Relaxed point defects in Si18C20Al5N4P (Pm)

Each is one defect in a periodic cell, named by the atoms that it adds and removes. Nearby atoms may have rearranged, and its site needn't be the most stable one. Unless it was free, the lattice is the bulk crystal's, which may come from another functional.

One N vacancy (Al20C80N15P4Si72, charge -1), loosely relaxed in r2SCAN:
191
Lattice="10.6781 -6.1667 0.0023 10.6781 6.1667 0.0023 -0.0074 0 15.1273" pbc="T T T"
Si 8.012 -4.613 0.005
Si 13.352 -4.609 0.004
Si 8.013 -1.55 0.007
Si 2.67 -1.543 0.024
Si 13.355 -1.548 0.006
Si 5.33 0.003 0.001
Si 10.669 0.003 0.004
Si 16.009 0.001 0.008
Si 8.014 1.554 0.01
Si 13.358 1.553 0.003
Si 8.019 4.616 0.016
C 8.034 -4.557 1.866
C 13.38 -4.545 1.872
C 5.365 -3.088 1.881
C 10.701 -3.079 1.891
C 8.04 -1.607 1.872
C 13.383 -1.601 1.869
C 5.258 0.002 1.858
C 10.599 0.003 1.868
C 15.939 -0.002 1.874
C 21.262 0.009 1.868
C 8.041 1.607 1.873
C 13.388 1.608 1.858
C 5.362 3.076 1.904
C 10.702 3.083 1.885
C 8.051 4.557 1.885
C 13.371 4.574 1.925
Si 9.765 -4.614 2.458
Si 7.135 -3.082 2.472
Si 12.476 -3.069 2.468
Si 4.462 -1.546 2.466
Si 9.777 -1.538 2.463
Si 15.12 -1.546 2.47
Al 1.754 0.044 2.48
Al 7.117 0.001 2.488
Al 12.463 0.007 2.488
Al 17.802 -0.002 2.496
Si 4.434 1.529 2.479
Si 9.778 1.546 2.463
Si 15.119 1.545 2.472
Si 7.14 3.081 2.479
Si 12.469 3.061 2.476
Si 9.796 4.621 2.48
N 4.526 -1.563 4.242
N 9.777 -4.61 4.265
N 7.119 -3.093 4.297
N 12.445 -3.067 4.286
N 15.127 -1.558 4.284
N 9.788 -1.54 4.278
N 4.401 1.49 4.284
N 9.784 1.544 4.277
N 15.122 1.556 4.281
N 12.424 3.01 4.26
N 7.112 3.08 4.302
N 9.872 4.64 4.289
N 7.131 0.003 4.394
N 12.471 -0.011 4.394
N 17.818 -0.006 4.402
Al 11.578 -4.66 4.884
Al 8.894 -3.081 4.949
Al 8.921 3.099 4.95
Al 14.227 -3.111 4.951
Al 6.248 -1.53 4.959
Al 11.567 -1.527 4.961
Al 16.908 -1.53 4.963
Al 3.448 -0.178 5.003
Al 8.899 0.009 4.959
Al 14.246 0.007 4.956
Al 19.608 -0.006 4.958
Al 6.2 1.509 4.961
Al 11.559 1.507 4.955
Al 16.9 1.527 4.96
Al 14.191 3.156 4.96
Al 11.772 4.658 4.995
C 8.871 -3.083 6.94
C 14.211 -3.079 6.943
C 8.869 3.086 6.941
C 11.547 -4.693 6.951
C 6.2 -1.49 6.984
C 11.538 -1.492 6.982
C 16.876 -1.492 6.987
C 3.649 0.023 7.005
C 8.972 0.001 6.98
C 14.31 -0.001 6.979
C 19.643 0.004 6.979
C 6.203 1.497 6.984
C 11.537 1.495 6.983
C 16.876 1.494 6.985
C 14.219 3.067 6.952
C 11.504 4.677 7.003
Si 2.673 -1.532 7.501
Si 8.015 -4.626 7.571
Si 10.642 -3.088 7.57
Si 15.978 -3.084 7.586
Si 8.018 -1.54 7.578
Si 13.358 -1.54 7.573
P 5.338 0.013 7.576
P 10.675 0.002 7.572
P 16.013 0.004 7.57
Si 2.686 1.541 7.568
Si 8.018 1.546 7.569
Si 13.362 1.543 7.578
Si 10.63 3.09 7.587
Si 15.972 3.082 7.587
Si 8.017 4.628 7.576
P 10.665 6.155 7.569
C 10.669 -6.159 9.416
C 5.338 0.001 9.421
C 10.67 0.001 9.416
C 16.01 0.002 9.416
C 13.339 4.625 9.446
C 8.001 -4.622 9.465
C 13.337 -4.62 9.465
C 5.327 -3.079 9.476
C 10.666 -3.085 9.465
C 16.003 -3.084 9.477
C 8.003 -1.541 9.469
C 13.341 -1.541 9.468
C 18.681 -1.541 9.471
C 8.002 1.545 9.465
C 13.338 1.543 9.471
C 10.663 3.082 9.477
Si 11.567 -4.614 10.086
Si 8.891 -3.082 10.094
Si 14.227 -3.082 10.098
Si 11.566 -1.55 10.082
Si 6.228 -1.549 10.09
Si 16.906 -1.549 10.087
Si 3.536 -0.006 10.076
Si 8.878 0.003 10.089
Si 14.217 0.003 10.089
Si 19.557 0.004 10.091
Si 6.229 1.551 10.088
Si 11.566 1.553 10.09
Si 16.905 1.555 10.086
Si 8.89 3.085 10.101
Si 14.224 3.093 10.091
Si 11.574 4.619 10.077
C 11.558 -4.63 11.967
C 8.89 -3.081 11.971
C 14.228 -3.082 11.975
C 6.218 -1.534 11.97
C 11.556 -1.534 11.962
C 16.898 -1.534 11.967
C 3.556 0.001 11.965
C 8.898 0.003 11.969
C 14.236 0 11.969
C 19.576 0.003 11.972
C 6.22 1.538 11.968
C 11.558 1.538 11.97
C 16.899 1.536 11.965
C 8.888 3.086 11.977
C 14.228 3.087 11.974
C 11.559 4.635 11.964
Si 9.781 -4.62 12.604
Si 7.111 -3.081 12.599
Si 12.448 -3.08 12.599
Si 4.439 -1.541 12.608
Si 9.781 -1.54 12.605
Si 15.122 -1.542 12.608
Si 1.776 0.001 12.611
Si 7.115 0.002 12.613
Si 12.453 0.002 12.611
Si 17.792 0.001 12.616
Si 4.442 1.544 12.604
Si 9.781 1.546 12.608
Si 15.121 1.545 12.602
Si 7.11 3.086 12.604
Si 12.451 3.089 12.603
Si 9.783 4.626 12.605
C 9.782 -4.618 14.478
C 7.109 -3.082 14.47
C 12.446 -3.08 14.473
C 4.439 -1.543 14.487
C 9.783 -1.541 14.479
C 15.124 -1.545 14.483
C 1.772 0.004 14.503
C 7.115 0.002 14.497
C 12.452 0.002 14.495
C 17.794 -0.001 14.502
C 4.442 1.546 14.478
C 9.783 1.547 14.48
C 15.125 1.543 14.474
C 7.108 3.086 14.479
C 12.449 3.09 14.481
C 9.785 4.625 14.479
Si 5.338 -3.086 15.115
Si 10.675 -3.078 15.117
Si 21.336 0.005 15.129
Si 5.337 3.082 15.125
Si 10.675 3.086 15.119

One C vacancy (Al20C79N16P4Si72, charge +2), loosely relaxed in r2SCAN:
191
Lattice="10.6781 -6.1667 0.0023 10.6781 6.1667 0.0023 -0.0074 0 15.1273" pbc="T T T"
Si 8.006 -4.616 0.002
Si 10.666 -0.001 0.001
Si 8.015 1.552 0.004
Si 13.356 1.551 0.005
Si 8.011 4.617 0.001
C 8.032 -4.561 1.87
C 5.363 -3.086 1.893
C 10.691 -3.103 1.884
C 13.395 -1.656 1.863
C 8.036 -1.613 1.87
C 5.238 -0.009 1.858
C 10.6 -0.002 1.869
C 15.927 -0.002 1.868
C 21.281 0.02 1.862
C 8.042 1.606 1.872
C 13.38 1.61 1.873
C 5.351 3.088 1.882
C 10.705 3.087 1.894
C 8.04 4.566 1.87
C 13.387 4.582 1.865
Si 9.753 -4.628 2.471
Si 7.134 -3.089 2.477
Si 12.417 -3.02 2.509
Si 4.441 -1.566 2.474
Si 9.771 -1.526 2.473
Si 15.127 -1.534 2.478
Al 1.765 -0.013 2.477
Al 7.138 0.004 2.498
Al 12.457 -0.001 2.488
Al 17.791 0.001 2.493
Si 4.564 1.539 2.502
Si 9.783 1.545 2.466
Si 15.116 1.543 2.468
Si 7.16 3.082 2.48
Si 12.473 3.085 2.477
Si 9.782 4.618 2.467
N 9.786 -4.621 4.277
N 7.108 -3.084 4.298
N 12.454 -3.096 4.29
N 4.453 -1.545 4.276
N 9.79 -1.546 4.278
N 15.131 -1.544 4.279
N 4.443 1.548 4.268
N 9.793 1.545 4.278
N 15.13 1.544 4.279
N 7.111 3.085 4.297
N 12.454 3.091 4.296
N 9.796 4.63 4.275
N 1.807 0.029 4.358
N 7.126 0 4.395
N 12.474 -0.005 4.389
N 17.805 0.001 4.396
Al 11.551 -4.642 4.972
Al 8.888 -3.083 4.957
Al 14.241 -3.069 4.964
Al 6.231 -1.532 4.97
Al 11.558 -1.512 4.974
Al 16.911 -1.522 4.972
Al 3.572 -0.012 4.967
Al 8.907 0.004 4.967
Al 14.247 0.006 4.968
Al 19.577 0 4.967
Al 6.251 1.53 4.979
Al 11.57 1.529 4.963
Al 16.906 1.527 4.969
Al 8.904 3.086 4.955
Al 14.237 3.078 4.959
Al 11.571 4.645 4.956
C 8.868 -3.084 6.944
C 14.207 -3.084 6.942
C 8.87 3.085 6.943
C 14.209 3.084 6.945
C 11.538 -4.672 6.981
C 6.198 -1.493 6.984
C 11.539 -1.495 6.985
C 16.876 -1.494 6.986
C 3.633 0.001 6.976
C 8.971 0 6.982
C 14.312 -0.001 6.983
C 19.65 0.001 6.983
C 6.197 1.495 6.985
C 11.541 1.493 6.982
C 16.876 1.493 6.986
C 11.542 4.679 6.974
Si 8.015 -4.626 7.585
Si 10.636 -3.083 7.589
Si 15.978 -3.081 7.592
Si 2.678 -1.542 7.582
Si 8.016 -1.541 7.586
Si 13.356 -1.539 7.587
P -0.002 0 7.57
P 5.339 -0.001 7.574
P 10.677 0.002 7.574
P 16.017 0.001 7.578
Si 2.677 1.54 7.582
Si 8.019 1.542 7.586
Si 13.357 1.541 7.586
Si 10.64 3.083 7.584
Si 15.978 3.082 7.593
Si 8.016 4.627 7.585
C 5.334 -0.001 9.414
C 10.672 -0.001 9.417
C 16.012 -0.001 9.418
C 10.672 6.165 9.414
C 8.003 -4.625 9.473
C 10.665 -3.084 9.475
C 16.004 -3.084 9.477
C 8.003 -1.543 9.473
C 13.342 -1.544 9.475
C 2.664 1.542 9.47
C 8.003 1.543 9.475
C 13.343 1.542 9.474
C 10.666 3.083 9.474
C 16.005 3.082 9.478
C 8.003 4.623 9.472
C 13.342 4.623 9.473
Si 11.565 -4.617 10.081
Si 8.889 -3.084 10.102
Si 14.231 -3.083 10.098
Si 6.229 -1.553 10.087
Si 11.567 -1.552 10.087
Si 16.907 -1.55 10.089
Si 3.542 -0.002 10.083
Si 8.879 -0.002 10.093
Si 14.22 0.001 10.093
Si 19.556 -0.001 10.094
Si 6.227 1.551 10.086
Si 11.569 1.55 10.089
Si 16.907 1.55 10.09
Si 8.892 3.084 10.103
Si 14.232 3.081 10.103
Si 11.567 4.615 10.085
C 11.557 -4.634 11.966
C 8.889 -3.084 11.978
C 14.227 -3.084 11.979
C 6.219 -1.535 11.967
C 11.558 -1.536 11.974
C 16.897 -1.537 11.968
C 3.558 -0.002 11.97
C 8.898 -0.001 11.975
C 14.236 -0.001 11.974
C 19.576 -0.002 11.974
C 6.219 1.534 11.972
C 11.558 1.533 11.97
C 16.897 1.534 11.969
C 8.891 3.082 11.98
C 14.228 3.082 11.979
C 11.557 4.629 11.971
Si 9.775 -4.625 12.599
Si 7.108 -3.086 12.595
Si 12.447 -3.087 12.577
Si 4.445 -1.55 12.598
Si 9.778 -1.545 12.604
Si 15.124 -1.539 12.599
Si 1.774 -0.002 12.585
Si 7.115 -0.004 12.609
Si 12.455 0.001 12.613
Si 17.791 0 12.611
Si 4.441 1.543 12.582
Si 9.782 1.542 12.607
Si 15.122 1.542 12.604
Si 7.112 3.086 12.596
Si 12.45 3.079 12.599
Si 9.778 4.623 12.604
C 9.778 -4.624 14.476
C 7.106 -3.085 14.473
C 12.442 -3.085 14.489
C 4.445 -1.547 14.477
C 9.782 -1.546 14.483
C 15.122 -1.545 14.478
C 1.768 -0.013 14.512
C 7.112 -0.001 14.502
C 12.454 -0.005 14.507
C 17.789 -0.001 14.5
C 4.444 1.544 14.497
C 9.783 1.543 14.484
C 15.122 1.543 14.481
C 7.106 3.082 14.475
C 12.447 3.081 14.476
C 9.781 4.621 14.482
Si 13.337 -4.625 14.981
Si 10.655 -3.088 15.106
Si 16.022 -3.069 15.105
Si 8.003 -1.557 15.127
Si 13.354 -1.548 15.119
Si 5.328 -0.016 15.112
Si 16 0.003 15.127
Si 21.317 0.001 15.123
Si 10.675 3.082 15.117
Si 16.017 3.077 15.115
Si 13.355 4.597 15.125

One C vacancy (Al20C79N16P4Si72, charge -2), loosely relaxed in r2SCAN:
191
Lattice="10.6781 -6.1667 0.0023 10.6781 6.1667 0.0023 -0.0074 0 15.1273" pbc="T T T"
Si 8.016 -4.616 0.004
Si 13.356 -4.61 0.022
Si 8.016 -1.551 0.003
Si 13.356 -1.558 0.022
Si 5.323 0.01 0.011
Si 10.672 -0.001 0.005
Si 16.001 -0.01 0.013
Si 21.35 0.001 0.007
Si 13.353 1.549 0.008
Si 8.012 1.554 0.009
Si 5.339 3.083 0.005
Si 8.012 4.612 0.009
Si 13.353 4.617 0.009
C 8.042 -4.561 1.867
C 13.381 -4.555 1.89
C 5.364 -3.083 1.888
C 10.715 -3.083 1.905
C 8.042 -1.606 1.867
C 13.381 -1.611 1.89
C 5.249 0.013 1.88
C 10.598 0 1.869
C 15.927 -0.013 1.882
C 21.277 0 1.871
C 8.04 1.609 1.873
C 13.378 1.606 1.872
C 5.36 3.084 1.912
C 10.703 3.083 1.895
C 8.04 4.558 1.873
C 13.378 4.561 1.873
Si 9.782 -4.621 2.469
Si 7.14 -3.083 2.468
Si 12.496 -3.083 2.537
Si 15.106 -1.562 2.531
Si 4.438 -1.539 2.467
Si 9.782 -1.546 2.469
Al 1.784 0.004 2.5
Al 7.115 0.002 2.491
Al 12.462 -0.004 2.502
Al 17.793 -0.002 2.493
Si 9.777 1.543 2.464
Si 15.116 1.539 2.468
Si 4.427 1.562 2.529
Si 7.135 3.083 2.485
Si 12.479 3.083 2.474
Si 9.777 4.624 2.464
N 9.791 -4.627 4.277
N 7.111 -3.083 4.291
N 15.117 -1.564 4.338
N 4.447 -1.545 4.274
N 9.792 -1.54 4.277
N 9.789 1.546 4.278
N 15.125 1.545 4.275
N 4.439 1.564 4.337
N 7.114 3.083 4.305
N 12.447 3.084 4.297
N 9.789 4.621 4.278
N 12.46 -3.084 4.351
N 1.788 -0.007 4.4
N 7.128 0.002 4.39
N 12.465 0.007 4.402
N 17.806 -0.002 4.392
Al 8.902 -3.083 4.945
Al 11.589 -4.631 4.985
Al 6.225 -1.524 4.956
Al 11.59 -1.537 4.986
Al 16.887 -1.534 4.984
Al 3.566 0.023 4.979
Al 8.902 0 4.962
Al 14.244 -0.023 4.98
Al 19.58 -0.001 4.964
Al 6.208 1.534 4.982
Al 11.567 1.527 4.967
Al 16.902 1.523 4.958
Al 8.891 3.083 4.957
Al 14.233 3.083 4.955
Al 11.566 4.641 4.968
Al 14.211 -3.076 5.458
C 8.861 -3.083 6.938
C 8.868 3.083 6.949
C 14.199 3.083 6.944
C 11.463 -4.711 6.987
C 6.204 -1.509 6.977
C 11.46 -1.456 6.988
C 16.942 -1.434 6.991
C 3.653 -0.081 6.982
C 8.967 0.014 6.98
C 19.642 -0.013 6.982
C 14.331 0.083 6.983
C 6.263 1.435 6.989
C 11.533 1.501 6.986
C 16.883 1.508 6.98
C 11.533 4.668 6.987
Si 15.996 -3.083 7.415
Si 13.341 -1.532 7.379
Si 2.666 1.535 7.388
Si 8.016 -4.628 7.571
Si 10.632 -3.085 7.569
Si 2.682 -1.549 7.58
Si 8.015 -1.538 7.57
Si 18.698 -1.531 7.586
P 5.347 -0.014 7.554
P 10.657 0.009 7.572
P 16.024 0.015 7.556
P 21.332 -0.008 7.573
Si 8.02 1.53 7.584
Si 13.36 1.549 7.583
Si 10.636 3.084 7.586
Si 15.971 3.083 7.576
C 13.353 -4.61 9.383
C 15.997 -3.085 9.399
C 13.353 -1.562 9.379
C 5.338 -0.007 9.4
C 10.668 0.006 9.417
C 16.018 0.005 9.403
C 10.668 6.159 9.416
C 8.005 -4.625 9.468
C 10.661 -3.085 9.46
C 8.004 -1.542 9.468
C 8.01 1.543 9.476
C 13.339 1.545 9.474
C 10.665 3.083 9.479
C 16.003 3.083 9.472
C 8.01 4.622 9.476
C 13.339 4.621 9.474
Si 11.585 -4.614 10.042
Si 14.234 -3.084 10.027
Si 11.584 -1.555 10.04
Si 3.538 0.016 10.047
Si 14.217 -0.018 10.045
Si 6.221 1.56 10.049
Si 8.895 -3.083 10.093
Si 16.899 -1.563 10.051
Si 6.226 -1.548 10.079
Si 8.881 0 10.094
Si 19.559 -0.002 10.095
Si 11.567 1.55 10.087
Si 16.905 1.548 10.081
Si 8.891 3.083 10.104
Si 14.229 3.083 10.102
Si 11.567 4.617 10.088
C 11.567 -4.632 11.941
C 14.23 -3.083 11.936
C 11.569 -1.536 11.941
C 16.894 -1.541 11.948
C 3.557 0.007 11.947
C 14.234 -0.009 11.946
C 6.216 1.54 11.946
C 8.892 -3.084 11.972
C 6.219 -1.534 11.961
C 8.899 -0.001 11.976
C 19.577 0 11.977
C 11.559 1.534 11.969
C 16.898 1.533 11.964
C 8.89 3.083 11.982
C 14.229 3.082 11.98
C 11.559 4.631 11.97
Si 9.791 -4.622 12.598
Si 7.11 -3.084 12.594
Si 12.458 -3.084 12.581
Si 15.118 -1.551 12.59
Si 4.441 -1.536 12.597
Si 9.792 -1.545 12.597
Si 1.779 0.005 12.603
Si 7.11 0.005 12.606
Si 12.458 -0.005 12.604
Si 17.788 -0.006 12.608
Si 9.784 1.543 12.61
Si 15.119 1.534 12.598
Si 4.44 1.551 12.588
Si 7.104 3.083 12.593
Si 12.448 3.082 12.602
Si 9.783 4.623 12.61
C 9.789 -4.621 14.477
C 7.109 -3.084 14.468
C 12.453 -3.084 14.467
C 4.444 -1.54 14.477
C 9.789 -1.546 14.476
C 15.12 -1.549 14.475
C 1.778 0.004 14.495
C 7.111 0.002 14.496
C 12.456 -0.005 14.497
C 17.789 -0.003 14.499
C 4.442 1.549 14.473
C 9.783 1.543 14.483
C 15.122 1.538 14.477
C 7.103 3.083 14.473
C 12.448 3.083 14.475
C 9.783 4.622 14.483
Si 5.335 -3.084 15.113
Si 10.688 -3.084 15.125
Si 10.677 3.083 15.121

One Al vacancy (Al19C80N16P4Si72, charge -3), relaxed in r2SCAN:
191
Lattice="10.6781 -6.1667 0.0023 10.6781 6.1667 0.0023 -0.0074 0 15.1273" pbc="T T T"
Si 8.013 -4.617 0.012
Si 13.356 -4.609 0.026
Si 8.013 -1.552 0.012
Si 13.357 -1.56 0.027
Si 10.671 -0.004 0.009
Si 21.349 0.002 0.011
Si 13.354 1.547 0.013
Si 8.01 1.55 0.012
Si 5.34 3.082 0.007
Si 8.01 4.614 0.012
Si 13.354 4.616 0.013
C 5.26 -0.009 1.834
C 15.938 0.007 1.837
C 8.039 -4.564 1.871
C 13.384 -4.556 1.871
C 5.362 -3.084 1.889
C 10.697 -3.084 1.867
C 8.039 -1.605 1.872
C 13.384 -1.613 1.871
C 10.599 -0.001 1.869
C 21.277 -0.001 1.871
C 8.04 1.607 1.873
C 13.378 1.605 1.873
C 5.363 3.082 1.888
C 10.703 3.082 1.894
C 8.04 4.557 1.873
C 13.378 4.56 1.873
Si 9.783 -4.616 2.467
Si 7.138 -3.084 2.47
Si 12.484 -3.084 2.536
Si 9.783 -1.553 2.467
Si 4.444 -1.535 2.464
Si 15.119 -1.543 2.518
Al 1.791 0.016 2.497
Al 7.105 0.002 2.497
Al 12.469 -0.018 2.5
Al 17.784 -0.004 2.5
Si 4.441 1.541 2.516
Si 9.777 1.539 2.463
Si 15.122 1.533 2.467
Si 7.123 3.082 2.48
Si 12.481 3.082 2.473
Si 9.777 4.625 2.463
N 12.293 -3.084 4.243
N 15.213 -1.408 4.218
N 4.534 1.406 4.216
N 9.78 -4.639 4.277
N 7.11 -3.084 4.296
N 4.443 -1.56 4.275
N 9.78 -1.53 4.277
N 9.794 1.549 4.278
N 15.122 1.558 4.278
N 7.12 3.082 4.298
N 12.444 3.082 4.299
N 9.794 4.616 4.278
N 1.786 -0.007 4.399
N 7.148 0.001 4.402
N 12.464 0.005 4.401
N 17.826 -0.004 4.405
Al 11.613 -4.598 4.946
Al 8.911 -3.085 4.933
Al 11.612 -1.571 4.946
Al 6.22 -1.514 4.946
Al 16.852 -1.542 4.946
Al 14.258 -0.065 4.943
Al 3.58 0.061 4.94
Al 6.174 1.539 4.944
Al 16.899 1.512 4.948
Al 8.884 3.082 4.944
Al 14.236 3.082 4.941
Al 8.909 -0.002 4.952
Al 19.587 0 4.954
Al 11.573 1.518 4.957
Al 11.573 4.647 4.957
C 8.87 -3.085 6.939
C 8.868 3.083 6.945
C 14.204 3.082 6.944
C 11.537 -4.676 6.987
C 6.199 -1.496 6.98
C 11.537 -1.493 6.987
C 16.876 -1.494 6.989
C 3.631 -0.001 6.984
C 8.972 0.002 6.983
C 14.31 -0.002 6.987
C 19.651 -0.004 6.985
C 6.199 1.49 6.986
C 11.538 1.492 6.987
C 16.876 1.494 6.983
C 11.538 4.671 6.987
C 14.205 -3.084 7.081
P 10.683 -6.159 7.565
Si 8.016 -4.629 7.57
Si 13.373 -4.594 7.569
Si 10.649 -3.085 7.576
Si 15.933 -3.086 7.567
Si 13.373 -1.575 7.57
Si 2.684 -1.532 7.573
Si 8.016 -1.542 7.57
Si 18.681 -1.541 7.576
P 5.332 0.007 7.561
P 10.682 -0.011 7.565
P 16.012 -0.009 7.563
Si 8.004 1.539 7.575
Si 13.362 1.529 7.575
Si 10.637 3.081 7.582
Si 15.975 3.082 7.578
C 5.333 -0.001 9.416
C 10.671 0 9.416
C 16.011 -0.003 9.418
C 10.67 6.163 9.416
C 10.666 -3.085 9.476
C 8.004 -1.545 9.468
C 13.33 -1.525 9.487
C 2.652 1.522 9.485
C 8.006 1.541 9.472
C 13.342 1.543 9.472
C 18.682 1.541 9.47
C 5.346 3.081 9.483
C 10.665 3.081 9.475
C 16.003 3.082 9.473
C 8.006 4.622 9.472
C 13.341 4.62 9.473
Si 11.572 -4.621 10.09
Si 8.895 -3.085 10.099
Si 14.23 -3.085 10.07
Si 16.905 -1.56 10.089
Si 6.226 -1.549 10.082
Si 11.572 -1.549 10.09
Si 3.535 0.002 10.091
Si 8.882 0.001 10.087
Si 14.214 -0.005 10.094
Si 19.56 -0.004 10.089
Si 11.568 1.548 10.085
Si 16.904 1.546 10.084
Si 6.228 1.556 10.087
Si 8.89 3.082 10.1
Si 14.227 3.082 10.097
Si 11.567 4.615 10.085
C 11.554 -4.634 11.969
C 8.889 -3.085 11.975
C 14.228 -3.085 11.966
C 6.219 -1.537 11.962
C 11.554 -1.537 11.97
C 16.899 -1.534 11.969
C 3.56 -0.005 11.972
C 8.898 -0.001 11.967
C 14.238 0.002 11.974
C 19.576 -0.002 11.969
C 6.221 1.531 11.967
C 11.558 1.533 11.965
C 16.897 1.534 11.965
C 8.89 3.082 11.976
C 14.227 3.082 11.971
C 11.558 4.63 11.966
Si 9.782 -4.626 12.609
Si 7.109 -3.085 12.599
Si 12.452 -3.085 12.602
Si 4.441 -1.546 12.605
Si 9.782 -1.544 12.609
Si 15.119 -1.549 12.608
Si 1.776 0.001 12.616
Si 7.115 0 12.613
Si 12.454 -0.004 12.618
Si 17.793 -0.003 12.615
Si 4.441 1.546 12.606
Si 9.782 1.541 12.61
Si 15.119 1.543 12.607
Si 7.107 3.082 12.604
Si 12.449 3.082 12.602
Si 9.782 4.623 12.61
C 9.78 -4.626 14.475
C 7.107 -3.085 14.47
C 12.447 -3.085 14.469
C 4.442 -1.55 14.47
C 9.78 -1.544 14.476
C 15.122 -1.547 14.474
C 1.776 0 14.496
C 7.116 -0.003 14.49
C 12.454 -0.003 14.498
C 17.794 0 14.493
C 4.444 1.543 14.472
C 9.783 1.542 14.482
C 15.12 1.547 14.472
C 7.108 3.082 14.473
C 12.447 3.082 14.474
C 9.783 4.622 14.481
Si 5.335 -3.085 15.121
Si 10.677 -3.085 15.121
Si 5.32 -0.004 15.126
Si 15.998 0.001 15.129
Si 10.676 3.082 15.122

One Al vacancy (Al19C80N16P4Si72, charge -2, atomic moments summing to 0.5 μB), loosely relaxed in r2SCAN:
191
Lattice="10.6781 -6.1667 0.0023 10.6781 6.1667 0.0023 -0.0074 0 15.1273" pbc="T T T"
Si 8.014 -4.617 0.009
Si 13.357 -4.609 0.033
Si 8.014 -1.552 0.009
Si 13.357 -1.56 0.033
Si 5.327 -0.002 0.004
Si 10.671 -0.004 0.007
Si 16.005 -0.001 0.006
Si 21.349 0.001 0.01
Si 13.354 1.548 0.011
Si 8.011 1.551 0.011
Si 5.34 3.082 0.013
Si 8.011 4.614 0.011
Si 13.354 4.616 0.011
C 5.258 -0.006 1.844
C 15.937 0.004 1.846
C 8.04 -4.563 1.869
C 13.384 -4.555 1.88
C 5.363 -3.084 1.886
C 10.702 -3.084 1.877
C 8.04 -1.605 1.869
C 13.384 -1.613 1.881
C 10.599 -0.001 1.867
C 21.277 -0.001 1.87
C 8.041 1.607 1.872
C 13.378 1.605 1.872
C 5.363 3.082 1.897
C 10.703 3.082 1.892
C 8.041 4.558 1.872
C 13.378 4.56 1.872
Si 9.783 -4.617 2.464
Si 7.138 -3.085 2.465
Si 12.488 -3.084 2.548
Si 9.783 -1.552 2.464
Si 4.443 -1.537 2.46
Si 15.117 -1.546 2.527
Al 1.789 0.013 2.494
Al 7.108 0.001 2.493
Al 12.467 -0.015 2.496
Al 17.786 -0.004 2.495
Si 4.439 1.544 2.525
Si 9.777 1.54 2.46
Si 15.121 1.535 2.463
Si 7.126 3.082 2.477
Si 12.48 3.082 2.47
Si 9.777 4.624 2.46
N 15.204 -1.421 4.241
N 4.526 1.418 4.238
N 9.779 -4.639 4.275
N 7.109 -3.085 4.292
N 12.309 -3.085 4.27
N 4.444 -1.561 4.273
N 9.779 -1.53 4.275
N 9.794 1.548 4.277
N 15.122 1.559 4.275
N 7.121 3.082 4.297
N 12.444 3.082 4.297
N 9.794 4.616 4.277
N 1.784 -0.009 4.398
N 7.148 -0.001 4.4
N 12.462 0.007 4.4
N 17.826 -0.002 4.402
Al 11.601 -4.607 4.935
Al 8.908 -3.085 4.927
Al 11.601 -1.563 4.935
Al 6.221 -1.517 4.939
Al 16.862 -1.538 4.935
Al 14.256 -0.051 4.931
Al 3.578 0.048 4.928
Al 8.908 -0.001 4.945
Al 19.587 -0.001 4.947
Al 6.184 1.535 4.933
Al 16.9 1.514 4.941
Al 8.887 3.082 4.939
Al 14.235 3.082 4.934
Al 11.571 1.521 4.951
Al 11.571 4.643 4.951
C 8.868 -3.085 6.934
C 8.868 3.082 6.941
C 14.205 3.082 6.939
C 11.531 -4.68 6.98
C 6.198 -1.495 6.976
C 11.531 -1.489 6.98
C 16.881 -1.493 6.982
C 3.631 -0.007 6.976
C 8.972 0.001 6.978
C 14.31 0.004 6.979
C 19.651 -0.004 6.981
C 6.203 1.489 6.98
C 11.536 1.495 6.983
C 16.875 1.493 6.978
C 11.536 4.669 6.983
C 14.204 -3.085 7.16
Si 8.016 -4.629 7.569
Si 10.64 -3.085 7.574
Si 2.679 -1.542 7.571
Si 8.016 -1.542 7.569
Si 13.337 -1.51 7.576
P -0.002 -0.001 7.562
P 5.336 0.001 7.561
P 10.676 -0.002 7.564
P 16.015 -0.004 7.563
Si 2.659 1.508 7.574
Si 8.014 1.538 7.573
Si 13.357 1.538 7.573
Si 5.331 3.081 7.579
Si 10.636 3.081 7.582
Si 15.975 3.082 7.576
Si 8.013 4.626 7.573
C 5.333 -0.002 9.412
C 10.672 -0.001 9.413
C 16.011 -0.002 9.414
C 10.672 6.163 9.413
C 10.665 -3.085 9.47
C 8.004 -1.544 9.465
C 13.34 -1.54 9.482
C 2.661 1.536 9.479
C 8.004 1.541 9.469
C 13.341 1.541 9.469
C 18.682 1.54 9.467
C 5.331 3.081 9.482
C 10.664 3.081 9.474
C 16.003 3.081 9.47
C 8.004 4.622 9.469
C 13.341 4.622 9.469
Si 11.564 -4.618 10.089
Si 8.891 -3.085 10.098
Si 14.23 -3.085 10.105
Si 6.228 -1.553 10.083
Si 11.564 -1.552 10.089
Si 16.907 -1.551 10.091
Si 3.542 -0.004 10.092
Si 8.881 -0.001 10.088
Si 14.22 0.001 10.095
Si 19.559 -0.003 10.09
Si 6.229 1.548 10.089
Si 11.567 1.549 10.088
Si 16.906 1.549 10.085
Si 8.891 3.082 10.102
Si 14.228 3.082 10.099
Si 11.567 4.614 10.088
C 11.558 -4.634 11.966
C 8.89 -3.085 11.973
C 14.228 -3.085 11.979
C 6.219 -1.537 11.96
C 11.558 -1.537 11.966
C 16.898 -1.536 11.968
C 3.559 -0.002 11.969
C 8.898 -0.002 11.966
C 14.237 -0.001 11.972
C 19.577 -0.002 11.968
C 6.22 1.533 11.965
C 11.559 1.533 11.965
C 16.897 1.533 11.962
C 8.89 3.082 11.976
C 14.228 3.082 11.971
C 11.559 4.631 11.965
Si 9.782 -4.626 12.609
Si 7.109 -3.085 12.599
Si 12.45 -3.085 12.609
Si 4.442 -1.546 12.606
Si 9.782 -1.544 12.609
Si 15.121 -1.546 12.616
Si 1.776 0 12.618
Si 7.115 -0.002 12.614
Si 12.454 -0.003 12.62
Si 17.794 -0.001 12.616
Si 4.442 1.543 12.614
Si 9.782 1.541 12.61
Si 15.12 1.543 12.608
Si 7.108 3.082 12.606
Si 12.449 3.082 12.603
Si 9.782 4.623 12.61
C 9.783 -4.625 14.475
C 7.108 -3.085 14.468
C 12.448 -3.085 14.474
C 4.442 -1.548 14.47
C 9.783 -1.545 14.476
C 15.122 -1.547 14.48
C 1.777 0.001 14.498
C 7.115 -0.002 14.491
C 12.455 -0.004 14.5
C 17.793 -0.001 14.493
C 4.444 1.544 14.478
C 9.783 1.542 14.48
C 15.121 1.545 14.473
C 7.106 3.082 14.474
C 12.447 3.082 14.473
C 9.783 4.622 14.48
Si 5.335 -3.085 15.118
Si 10.679 -3.085 15.126
Si 10.676 3.082 15.12
